Relaxed point defects in LaNiB3O7 (Cmme)

Each is one defect in a periodic cell, named by the atoms that it adds and removes. Nearby atoms may have rearranged, and its site needn't be the most stable one. Unless it was free, the lattice is the bulk crystal's, which may come from another functional.

One O vacancy (B24La8Ni8O55), relaxed in r2SCANh:
95
Lattice="0 0 9.184 -8.0124 0 -13.776 0 -11.8073 0" pbc="T T T"
O -6.829 -0.894 -10.651
O -6.835 -5.022 -10.638
La -5.97 -8.845 -9.153
La -6.025 -2.93 -9.178
O -6.828 -10.889 -7.761
O -6.831 -6.794 -7.717
O -5.186 -5.01 -7.721
O -5.186 -0.888 -7.746
B -6.014 -11.8 -6.918
B -6.009 -5.898 -6.881
B -4.007 -10.216 -6.703
B -4.014 -7.495 -6.692
O -5.194 -10.911 -6.069
O -4.02 -8.856 -6.085
O -6.835 -0.88 -6.08
O -5.191 -6.794 -6.04
O -6.834 -5.005 -6.047
O -4.004 -4.252 -5.677
O -4.016 -1.645 -5.688
La -6.025 -8.87 -4.574
Ni -4.008 -5.898 -4.587
La -6.01 -2.95 -4.606
Ni -4.015 0.001 -4.603
O -4.02 -10.156 -3.51
O -4.001 -7.551 -3.499
O -2.827 -0.888 -3.154
O -6.836 -10.931 -3.123
O -6.836 -6.826 -3.111
O -5.192 -5.017 -3.131
O -2.827 -5.01 -3.129
O -4.007 -2.954 -3.1
O -5.184 -0.896 -3.141
B -4.008 -4.311 -2.481
B -4.003 -1.594 -2.492
B -1.998 -11.8 -2.326
B -6.011 -5.913 -2.288
B -2.003 -5.898 -2.289
B -6.003 -0.008 -2.302
B -4.005 -10.216 -2.111
B -3.998 -7.495 -2.1
O -5.181 -10.916 -1.46
O -2.818 -10.911 -1.477
O -3.992 -8.856 -1.493
O -1.178 -5.005 -1.455
O -1.178 -0.88 -1.488
O -5.18 -6.799 -1.449
O -2.821 -6.794 -1.448
O -4.008 -4.252 -1.085
O -3.996 -1.645 -1.096
La -1.987 -8.87 0.018
Ni -4.004 -5.898 0.005
Ni 0 -5.916 0.011
La -2.002 -2.95 -0.014
Ni -3.997 0.001 -0.011
O -3.992 -10.156 1.082
O -4.012 -7.551 1.093
O 0 -4.268 1.083
O 0 -1.652 1.075
O -1.176 -10.931 1.469
O -1.177 -6.826 1.481
O -2.82 -5.017 1.461
O -4.006 -2.954 1.492
O -2.829 -0.896 1.451
O 0 -8.903 1.585
B 0 -7.535 2.149
B -4.004 -4.311 2.111
B -4.009 -1.594 2.1
B 0 -10.285 2.184
B -2.002 -5.913 2.304
B -2.009 -0.008 2.29
B 0 -4.32 2.481
B 0 -1.597 2.473
O -2.832 -10.916 3.132
O -2.832 -6.799 3.143
O -1.177 -5.022 3.138
O 0 -2.956 3.084
O -1.183 -0.894 3.125
O 0 -7.602 3.548
Ni 0 -11.62 4.421
La -2.042 -8.845 4.623
Ni 0 -5.914 4.597
La -1.987 -2.93 4.598
O 0 -1.594 5.632
O 0 -4.254 5.67
O -1.184 -10.889 6.016
O 0 -8.846 6.077
O -1.181 -6.794 6.059
B 0 -10.208 6.677
B 0 -7.496 6.704
B 0 -1.568 7.026
B 0 -4.302 7.069
O 0 -2.937 7.656
O 0 -10.162 8.08
O 0 -7.561 8.105
Ni 0 -0.003 9.17
